Relaxed surfaces of La2W2O9 (Pbcn)

Miller indices refer to the conventional cell with roughly a = 23.4 Å, b = 5.5 Å, c = 5.5 Å. A slab's termination, or an adsorbate's site, needn't be the most stable one. Unless it was free, the lattice is the bulk crystal's, which may come from another functional.

A (111) slab (24 La, 108 O and 24 W atoms), relaxed in r2SCAN with the first 52 atoms held:
156
Lattice="7.8898 0 0 3.946 23.7953 0 0 0 27.1327" pbc="T T F"
O 5.364 0.481 11.71
O 1.975 1.178 11.819
La 3.596 3.608 11.978
La 7.479 3.598 12.039
O 8.441 12.327 12.015
O 3.94 13.021 12.14
O 1.617 4.763 12.239
O 5.572 4.961 12.261
O 8.073 7.227 12.545
La 6.325 15.38 12.724
O 1.816 9.245 12.781
La 10.208 15.37 12.785
O 10.311 19.081 12.806
W 3.544 8.909 12.855
W 7.466 8.905 12.879
O 4.297 16.547 12.916
O 8.232 16.741 12.959
O 3.493 7.122 13.171
O 5.753 8.457 13.212
O 8.051 20.356 13.204
O 7.733 0.22 13.264
O 4.213 10.634 13.301
O 6.186 22.532 13.301
W 1.571 0.513 13.444
O 5.731 18.976 13.432
W 5.493 0.509 13.467
O 6.1 2.204 13.7
W 6.339 20.671 13.665
W 10.26 20.667 13.689
O 7.619 10.545 13.832
O 9.592 22.443 13.832
O 3.78 0.823 13.928
O 6.078 12.722 13.921
O 4.098 20.959 13.869
O 8.338 14.057 13.962
O 3.599 4.438 14.174
O 7.534 4.632 14.217
O 1.52 2.098 14.327
La 1.623 5.809 14.348
W 4.366 12.274 14.254
W 8.287 12.27 14.277
La 5.506 5.799 14.409
O 2.125 11.934 14.352
O 3.758 13.952 14.588
O 6.259 16.219 14.871
O 10.214 16.416 14.894
O 7.891 8.158 14.993
O 3.391 8.852 15.118
La 4.352 17.582 15.094
La 8.235 17.571 15.155
O 9.857 20.002 15.314
O 6.468 20.698 15.422
O 7.691 9.523 7.383
O 3.682 9.136 7.743
O 1.426 1.787 7.857
O 5.887 1.988 7.954
La 7.535 4.029 8.117
O 1.614 5.157 8.12
O 5.574 5.143 8.2
La 3.554 4.079 8.257
O 4.28 14 8.622
O 6.397 20.356 8.656
La 10.292 15.946 8.859
La 6.149 16.069 8.917
O 8.267 16.957 8.853
O 4.226 17.248 8.926
W 7.495 9.525 9.071
O 8.101 11.469 9.24
O 9.98 23.235 9.234
O 3.739 1.097 9.327
W 3.553 9.721 9.343
O 5.701 9.675 9.302
O 7.583 7.729 9.432
W 5.501 1.251 9.516
O 3.634 11.485 9.495
O 9.62 19.896 9.496
W 1.561 1.347 9.551
O 1.789 9.35 9.615
O 4.036 21.296 9.611
O 5.681 23.269 9.556
W 6.267 21.483 9.939
O 7.703 1.55 10.02
O 2.153 3.014 10.035
W 10.207 21.489 9.984
O 9.968 13.544 10.101
O 7.552 5 10.165
O 3.609 5.374 10.172
La 5.669 6.371 10.296
W 4.421 13.267 10.313
O 7.979 21.84 10.256
La 1.523 6.368 10.369
O 6.059 12.587 10.384
W 8.292 12.893 10.376
O 7.594 14.556 10.361
O 5.459 2.818 10.46
O 4.792 14.995 10.794
O 10.197 16.841 10.915
O 6.313 17.223 10.909
O 3.936 8.693 11.027
La 8.341 18.23 11.02
La 4.283 18.217 11.182
O 7.41 9.638 11.297
O 5.855 20.53 11.434
O 10.315 21.435 11.727
O 5.462 23.539 15.405
O 5.976 0.649 15.699
O 4.422 11.541 15.835
La 7.548 2.962 15.95
La 3.49 2.95 16.113
O 7.895 12.487 16.106
O 5.519 3.956 16.223
O 1.634 4.338 16.218
O 7.039 6.185 16.339
O 5.773 8.592 16.749
O 6.372 18.362 16.672
O 4.238 6.624 16.771
W 7.41 7.912 16.82
W 3.54 8.286 16.757
La 6.163 14.808 16.837
La 10.308 14.811 16.764
O 7.798 23.135 16.877
O 1.863 7.635 17.032
O 8.222 15.806 16.96
O 4.279 16.179 16.967
O 9.678 18.166 17.097
O 4.128 19.629 17.113
W 5.57 23.486 17.149
W 9.51 23.492 17.193
O 2.153 11.829 17.518
O 11.741 23.679 17.522
O 2.211 1.283 17.636
O 8.197 9.694 17.638
W 10.27 19.833 17.582
W 6.33 19.928 17.616
O 10.096 21.706 17.577
O 4.249 13.45 17.701
O 6.131 11.504 17.831
W 8.278 11.458 17.79
O 8.092 20.082 17.806
O 3.73 9.71 17.892
O 5.797 21.74 17.898
W 4.337 11.654 18.062
O 7.606 3.931 18.206
La 5.682 5.11 18.216
O 3.564 4.222 18.279
La 1.539 5.233 18.274
O 5.434 0.824 18.477
O 7.551 7.179 18.511
O 6.257 16.037 18.933
La 8.277 17.1 18.876
O 10.217 16.023 19.013
La 4.296 17.15 19.016
O 5.945 19.192 19.179
O 10.405 19.392 19.276
O 8.149 12.043 19.39
O 4.14 11.656 19.75

A (111) slab (24 La, 108 O and 24 W atoms), relaxed in r2SCAN with the first 58 atoms held:
156
Lattice="7.8898 0 0 3.946 23.7953 0 0 0 28.5913" pbc="T T F"
O 3.391 8.852 11.957
O 9.857 20.002 12.153
O 6.468 20.698 12.261
O 5.364 23.622 12.44
O 5.918 0.524 12.548
La 7.54 2.954 12.707
O 4.495 11.673 12.744
La 3.533 2.944 12.768
O 7.884 12.367 12.869
O 5.561 4.109 12.968
O 1.626 4.307 12.991
O 4.127 6.573 13.274
O 5.76 8.591 13.51
La 6.262 14.716 13.514
La 10.269 14.726 13.453
O 6.365 18.427 13.535
W 3.52 8.251 13.608
W 7.488 8.255 13.585
O 8.241 15.893 13.645
O 4.286 16.087 13.688
O 7.437 6.468 13.9
O 1.807 7.803 13.941
O 4.105 19.702 13.934
O 8.156 9.98 14.03
O 10.129 21.878 14.03
O 7.733 23.361 13.993
O 9.675 18.322 14.162
W 5.493 23.65 14.197
W 9.461 23.654 14.173
O 2.154 1.55 14.43
W 6.314 20.013 14.418
W 10.282 20.017 14.395
O 3.673 9.891 14.561
O 8.042 20.305 14.599
O 5.646 21.789 14.561
O 7.724 0.169 14.658
O 2.132 12.068 14.65
O 4.392 13.403 14.691
O 7.543 3.784 14.903
O 3.588 3.978 14.946
W 4.341 11.616 15.007
W 8.309 11.62 14.983
O 5.464 1.444 15.056
La 1.56 5.145 15.138
La 5.567 5.155 15.077
O 6.069 11.28 15.081
O 7.702 13.298 15.317
O 10.203 15.565 15.601
O 6.268 15.762 15.623
O 3.945 7.504 15.722
O 7.334 8.198 15.847
La 8.296 16.928 15.823
La 4.289 16.917 15.884
O 5.911 19.348 16.043
O 10.411 20.044 16.152
O 9.307 22.968 16.33
O 5.918 23.665 16.439
O 8.438 11.019 16.635
O 6.309 17.121 7.783
O 10.076 17.158 7.781
O 3.889 8.894 7.986
O 7.443 9.244 8.022
La 4.249 18.16 8.008
La 8.194 18.367 8.249
O 5.404 0.799 8.539
O 1.869 1.244 8.666
O 10.418 19.688 9.164
O 7.869 6.973 9.503
W 7.543 8.716 9.635
La 6.274 15.438 9.609
La 10.134 15.517 9.597
O 5.643 19.407 9.595
W 3.612 8.776 9.657
O 4.277 16.716 9.698
O 1.808 9 9.755
O 8.185 16.86 9.852
O 6.104 22.476 9.875
O 3.656 7.002 9.959
O 4.124 10.841 9.966
O 5.761 8.675 10.127
O 8.035 20.324 10.053
W 5.52 0.757 10.235
O 8.343 13.853 10.191
O 7.688 0.415 10.264
W 1.601 0.699 10.25
O 7.787 10.71 10.389
O 9.681 22.449 10.389
W 6.339 20.829 10.506
W 10.314 20.812 10.598
O 5.844 2.421 10.716
O 3.781 13.933 10.725
O 3.742 0.635 10.753
O 6.092 12.767 10.809
O 4.143 21.021 10.917
O 3.565 4.456 11.028
La 1.634 5.697 11.019
O 7.56 4.637 11.132
La 5.494 5.593 11.058
W 4.376 12.205 11.075
W 8.293 12.233 11.125
O 1.613 2.186 11.243
O 2.157 12.055 11.314
O 6.229 16.297 11.659
O 10.229 16.463 11.702
O 7.919 8.228 11.868
La 4.347 17.64 12.054
La 8.255 17.65 12.148
La 3.574 2.221 16.444
La 7.482 2.231 16.537
O 3.91 11.643 16.723
O 1.6 3.409 16.89
O 5.6 3.575 16.932
O 1.782 7.816 17.278
O 10.216 17.685 17.348
W 3.536 7.639 17.466
W 7.453 7.666 17.516
La 6.335 14.279 17.533
O 4.269 15.235 17.459
La 10.195 14.175 17.572
O 8.264 15.416 17.563
O 11.632 22.645 17.675
O 5.737 7.104 17.782
O 8.087 19.236 17.838
O 8.048 5.938 17.866
O 5.985 17.45 17.876
W 5.461 22.854 17.993
W 9.436 22.838 18.085
O 4.042 9.161 18.203
O 6.094 21.217 18.202
W 10.228 19.172 18.341
O 4.141 19.457 18.328
O 3.486 6.018 18.4
W 6.309 19.114 18.356
O 6.068 11.197 18.464
O 7.74 23.342 18.538
O 7.705 9.031 18.626
O 8.173 12.869 18.632
O 3.644 3.012 18.739
O 9.671 21.191 18.716
O 2.131 10.871 18.836
O 7.552 3.155 18.893
W 8.217 11.095 18.934
O 6.186 0.464 18.997
La 1.695 4.354 18.994
La 5.555 4.433 18.982
W 4.286 11.156 18.956
O 3.96 12.898 19.088
O 1.411 0.184 19.427
O 9.96 18.628 19.926
O 6.425 19.073 20.052
La 3.635 1.504 20.342
La 7.58 1.712 20.584
O 4.386 10.628 20.569
O 7.94 10.977 20.606
O 1.753 2.714 20.811
O 5.52 2.75 20.808

A (010) slab (16 La, 72 O and 16 W atoms), relaxed in r2SCAN with the first 40 atoms held:
104
Lattice="5.5781 0 0 0 23.466 0 0 0 26.8138" pbc="T T F"
O 1.395 0 11.631
O 3.996 8.248 11.563
O 4.371 15.218 11.563
W 0.814 1.775 11.995
La 0.86 7.148 11.968
W 3.603 9.958 12.029
W 4.764 13.508 12.029
La 1.929 16.318 11.968
W 1.975 21.691 11.995
La 3.649 4.585 12.056
La 4.718 18.881 12.056
O 4.184 11.733 12.393
O 1.207 3.485 12.461
O 1.582 19.981 12.461
O 5.079 1.456 13.126
O 3.289 22.01 13.126
O 5.466 9.572 13.289
O 2.901 13.895 13.289
O 2.296 5.966 13.4
O 5.085 5.966 13.414
O 0.493 17.5 13.4
O 3.282 17.5 13.414
O 2.677 9.572 13.525
O 0.112 13.895 13.525
O 2.29 1.456 13.688
O 0.499 22.01 13.688
O 3.996 3.485 14.353
O 1.395 11.733 14.421
O 4.371 19.981 14.353
W 3.603 1.775 14.819
La 0.86 4.585 14.758
La 3.649 7.148 14.845
W 0.814 9.958 14.785
W 1.975 13.508 14.785
La 4.718 16.318 14.845
La 1.929 18.881 14.758
W 4.764 21.691 14.819
O 4.184 0 15.183
O 1.207 8.248 15.251
O 1.582 15.218 15.251
O 2.218 5.656 7.969
O 5.187 9.62 7.998
O 3.18 13.846 7.998
O 0.571 17.81 7.969
O 2.097 1.769 8.226
O 0.692 21.697 8.226
O 4.419 3.092 8.392
O 3.948 20.374 8.392
O 1.395 11.733 8.689
O 4.184 0 9.067
La 3.462 6.995 9.121
La 4.906 16.471 9.121
W 3.541 1.788 9.17
La 1.016 4.342 9.152
La 1.773 19.124 9.152
W 4.827 21.679 9.17
W 0.691 10.049 9.274
W 2.098 13.417 9.274
O 1.472 8.426 9.514
O 1.317 15.04 9.514
O 5.052 5.68 10.351
O 3.316 17.786 10.351
O 5.475 2.07 10.512
O 2.892 21.396 10.512
O 5.146 10.289 10.589
O 3.221 13.177 10.589
O 2.776 2.392 10.719
O 2.248 5.746 10.662
O 0.541 17.72 10.662
O 0.013 21.074 10.719
O 2.321 10.369 10.904
O 0.468 13.097 10.904
O 5.11 10.369 15.91
O 3.257 13.097 15.91
O 5.565 2.392 16.095
O 2.802 21.074 16.095
O 5.037 5.746 16.152
O 2.357 10.289 16.225
O 0.432 13.177 16.225
O 3.33 17.72 16.152
O 2.686 2.07 16.302
O 0.103 21.396 16.302
O 2.263 5.68 16.463
O 0.526 17.786 16.463
O 4.261 8.426 17.3
O 4.106 15.04 17.3
W 3.48 10.049 17.54
W 4.887 13.417 17.54
W 0.751 1.788 17.644
W 2.038 21.679 17.644
O 1.395 0 17.747
La 3.805 4.342 17.662
La 0.673 6.995 17.693
La 2.116 16.471 17.693
La 4.563 19.124 17.662
O 4.184 11.733 18.125
O 1.63 3.092 18.422
O 1.159 20.374 18.422
O 4.886 1.769 18.588
O 3.481 21.697 18.588
O 5.007 5.656 18.844
O 2.398 9.62 18.816
O 0.391 13.846 18.816
O 3.36 17.81 18.844

A (011) slab (24 La, 108 O and 24 W atoms), relaxed in r2SCAN with the first 52 atoms held:
156
Lattice="7.8898 0 0 0 23.466 0 0 0 26.6061" pbc="T T F"
O 5.76 10.277 11.765
La 7.54 4.585 11.908
O 4.127 8.248 11.867
W 3.52 9.958 11.918
W 7.488 9.958 11.894
La 3.533 4.585 11.969
O 5.561 5.767 11.973
O 1.626 5.966 11.963
O 0.266 11.733 12.048
O 4.392 15.218 12.132
O 1.418 1.456 12.162
O 5.918 2.161 12.154
O 1.807 9.572 12.321
O 2.132 13.895 12.313
O 7.437 8.248 12.502
O 5.911 21.305 12.48
O 2.522 22.01 12.471
O 3.673 11.733 12.586
W 0.42 13.508 12.716
W 4.341 13.508 12.739
O 2.313 17.5 12.671
O 6.268 17.699 12.66
La 0.406 18.881 12.664
La 4.289 18.881 12.726
O 7.702 15.218 12.767
O 6.069 13.189 12.869
O 3.787 1.456 13.737
O 2.154 3.485 13.839
W 1.547 1.775 13.89
W 5.515 1.775 13.867
O 7.543 5.767 13.936
O 3.588 5.966 13.946
La 1.56 7.148 13.942
La 5.567 7.148 13.88
O 6.183 0 14.02
O 3.945 9.572 14.127
O 7.334 10.277 14.135
O 2.419 19.981 14.104
O 7.724 2.161 14.293
O 0.159 21.305 14.286
O 0.548 13.189 14.444
O 5.464 3.485 14.474
O 3.938 13.895 14.452
O 1.7 0 14.559
La 6.323 16.318 14.637
O 4.295 17.5 14.633
O 0.34 17.699 14.643
La 2.316 16.318 14.698
O 5.729 19.981 14.739
W 2.368 21.691 14.712
W 6.336 21.691 14.688
O 4.096 22.01 14.841
O 7.317 8.943 7.198
O 3.952 11.846 7.569
O 0.018 11.879 7.76
O 5.563 5.253 7.909
O 4.144 8.609 7.922
O 0.372 15.093 7.945
O 1.649 5.267 7.963
O 1.802 9.956 8.014
O 5.536 1.937 8.201
O 1.92 2.16 8.235
La 3.588 4.034 8.184
La 7.528 4.117 8.194
W 3.524 10.204 8.297
W 7.452 10.198 8.353
O 6.065 13.488 8.45
O 6.264 18.022 8.564
O 2.412 18.068 8.611
W 0.352 13.578 8.738
O 3.971 15.142 8.735
La 4.387 19.274 8.735
O 5.766 10.459 8.814
W 4.316 13.436 8.818
O 6.257 21.216 8.85
O 2.122 13.209 8.868
La 0.429 19.197 8.882
O 2.085 21.16 8.871
La 1.666 6.842 9.719
La 5.516 6.832 9.71
O 7.759 1.43 9.821
O 7.56 5.936 9.803
O 3.611 5.667 9.852
W 1.613 1.712 9.951
W 5.59 1.777 9.967
O 0.086 9.518 10.048
O 2.396 0.065 10.144
O 6.3 3.534 10.101
O 3.361 10.367 10.103
O 3.86 2.354 10.263
O 5.635 0.023 10.408
O 7.852 13.915 10.44
La 2.452 16.557 10.443
O 1.538 3.503 10.505
O 4.387 13.082 10.523
La 6.254 16.604 10.499
O 0.41 17.46 10.548
O 4.203 21.092 10.514
O 4.32 17.889 10.602
W 6.427 21.512 10.637
W 2.441 21.57 10.631
O 6.787 19.71 10.782
O 0.217 22.05 10.793
O 1.837 19.885 11.039
O 0.13 8.152 15.567
O 3.069 7.977 15.824
O 1.749 10.317 15.813
O 5.536 6.156 16.004
W 3.429 9.779 15.969
W 7.415 9.837 15.975
O 5.469 1.349 16.083
La 3.602 4.871 16.107
O 1.556 5.727 16.058
O 5.653 9.359 16.092
O 0.428 15.236 16.101
O 2.004 2.182 16.166
La 7.404 4.824 16.164
O 4.221 11.756 16.198
O 5.996 14.087 16.343
O 7.46 11.798 16.462
O 3.556 15.267 16.505
O 6.495 22.1 16.504
W 4.266 13.51 16.639
O 1.88 21.251 16.558
W 0.353 13.445 16.655
O 2.097 13.163 16.786
O 6.245 17.4 16.754
O 2.296 17.669 16.803
La 0.3 18.575 16.887
La 4.34 18.565 16.896
O 7.734 1.476 17.738
La 1.537 7.464 17.724
O 7.771 9.427 17.735
W 5.54 1.703 17.788
O 3.599 9.483 17.757
O 4.09 22.192 17.792
W 1.614 1.845 17.868
O 5.885 3.409 17.871
La 5.469 7.541 17.871
O 3.592 6.289 18.042
O 7.444 6.335 17.995
O 3.791 1.755 18.156
W 2.404 21.931 18.253
W 6.332 21.937 18.309
O 4.32 13.67 18.405
O 0.046 13.893 18.371
La 6.268 15.767 18.422
La 2.328 15.85 18.412
O 0.318 17 18.643
O 0.165 21.689 18.592
O 1.594 3.36 18.661
O 4.292 16.986 18.697
O 5.712 20.342 18.684
O 1.948 0.146 18.846
O 5.904 0.113 19.037
O 2.539 20.676 19.408

A (211) slab (24 La, 108 O and 24 W atoms), relaxed in r2SCAN with the first 65 atoms held:
156
Lattice="7.8898 0 0 0.0023 24.7569 0 0 0 29.2526" pbc="T T F"
O 7.733 21.285 12.343
W 1.571 21.545 12.567
W 5.493 21.538 12.59
O 0.181 3.561 12.735
O 2.313 13.332 12.706
O 5.646 19.642 12.657
O 6.268 13.523 12.76
O 0.548 8.681 13.013
La 0.406 14.643 13.14
O 3.78 21.776 13.095
O 6.1 23.175 13.086
O 3.938 9.347 13.245
La 4.289 14.624 13.199
O 3.491 3.358 13.337
W 3.542 5.173 13.306
W 7.463 5.166 13.328
O 1.814 5.516 13.285
O 5.751 4.671 13.587
O 5.911 16.999 13.737
O 1.52 22.973 13.689
O 3.597 0.551 13.905
O 7.532 0.735 13.978
O 4.21 6.807 14.017
O 2.522 17.67 13.954
La 6.323 11.584 14.193
La 1.621 1.877 14.293
La 2.316 11.565 14.251
La 5.504 1.858 14.351
O 7.616 6.635 14.527
O 4.295 12.707 14.566
O 0.34 12.892 14.639
O 1.418 20.529 14.59
O 5.918 21.2 14.806
O 2.419 15.226 14.855
O 6.076 8.771 14.957
W 0.395 8.269 15.238
W 4.363 8.276 15.216
O 0.446 10.084 15.207
O 7.889 4.096 15.298
O 2.123 7.926 15.259
La 7.54 23.575 15.345
O 0.159 16.423 15.449
La 3.533 23.556 15.404
O 3.388 4.761 15.531
O 5.729 15.024 15.457
O 1.624 0.11 15.838
O 3.756 9.881 15.809
O 5.561 24.676 15.784
O 6.183 18.557 15.886
W 2.368 16.654 15.976
W 6.336 16.661 15.954
O 3.787 20.027 16.082
O 4.096 16.914 16.201
W 1.547 20.281 16.329
W 5.515 20.288 16.307
O 6.257 12.075 16.445
O 1.7 18.385 16.397
O 4.125 2.304 16.474
O 2.322 12.266 16.499
O 4.492 7.424 16.752
O 7.724 20.518 16.834
O 2.154 21.918 16.826
La 0.343 13.366 16.938
La 4.35 13.386 16.879
O 7.881 8.089 16.985
O 7.843 6.586 7.915
O 3.437 6.996 8.036
O 6.158 14.799 8.936
O 2.357 14.871 8.88
O 3.956 4.495 9.072
La 0.322 15.754 9.36
W 3.568 6.181 9.525
La 4.264 15.88 9.54
O 7.522 4.438 9.607
W 7.523 6.254 9.552
O 5.734 6.481 9.645
O 1.795 5.957 9.993
O 7.523 1.765 10.121
O 0.215 8.195 10.139
O 3.552 1.851 10.178
La 5.531 3.065 10.419
La 1.516 3.049 10.506
La 6.191 12.861 10.492
O 3.803 7.991 10.605
La 2.31 12.699 10.552
O 0.353 14.007 10.739
O 4.398 11.15 10.798
O 6.476 17.08 10.793
O 4.211 14.103 10.854
O 5.358 21.772 10.879
O 1.953 22.483 11.127
O 2.152 10.013 11.229
O 7.756 11.173 11.269
O 1.647 16.637 11.281
W 0.436 9.407 11.429
W 4.35 9.415 11.512
La 3.579 0.084 11.62
O 3.985 5.352 11.578
O 6.111 9.217 11.62
La 7.501 0.094 11.687
O 4.08 17.572 11.679
O 7.376 6.046 11.806
O 2.261 19.756 11.886
O 1.613 1.143 11.994
O 5.552 1.297 12.01
W 2.404 17.988 12.258
W 6.372 18.002 12.367
O 0.193 18.254 12.649
O 5.759 4.212 16.919
W 3.523 3.941 17.04
W 7.492 3.943 17.076
O 1.834 3.339 17.302
O 5.391 21.823 17.321
O 1.942 15.844 17.448
O 6.485 16.526 17.657
O 7.522 23.938 17.664
O 7.403 2.23 17.752
O 3.536 24.179 17.793
La 5.584 0.359 18.125
O 0.133 5.315 18.054
O 5.58 19.416 18.128
La 1.495 0.391 18.174
La 6.264 10.382 18.249
La 2.394 10.584 18.301
O 0.311 11.476 18.271
O 3.845 5.08 18.408
O 4.356 11.606 18.394
O 6.249 14.03 18.387
O 2.186 20.021 18.357
O 2.133 7.201 18.638
O 2.148 13.665 18.819
O 6.102 6.928 18.909
O 4.195 8.874 19.001
W 4.283 7.069 19.061
W 0.354 7.162 19.128
La 3.501 22.154 19.122
La 7.378 22.046 19.239
O 4.18 15.449 19.267
O 7.856 18.81 19.337
O 0.082 8.884 19.5
O 1.526 23.22 19.543
O 5.554 23.341 19.633
W 6.337 15.262 19.731
O 0.256 15.4 19.718
W 2.424 15.174 19.764
W 1.681 18.921 19.788
W 5.657 18.91 19.853
O 2.121 17.174 20.021
O 3.919 19.102 20.139
O 5.991 17.18 20.335
O 0.425 6.418 20.651
O 4.043 6.718 20.7
O 6.245 20.349 20.72
O 6.043 14.383 21.146
O 1.595 20 21.14
O 2.552 14.648 21.365
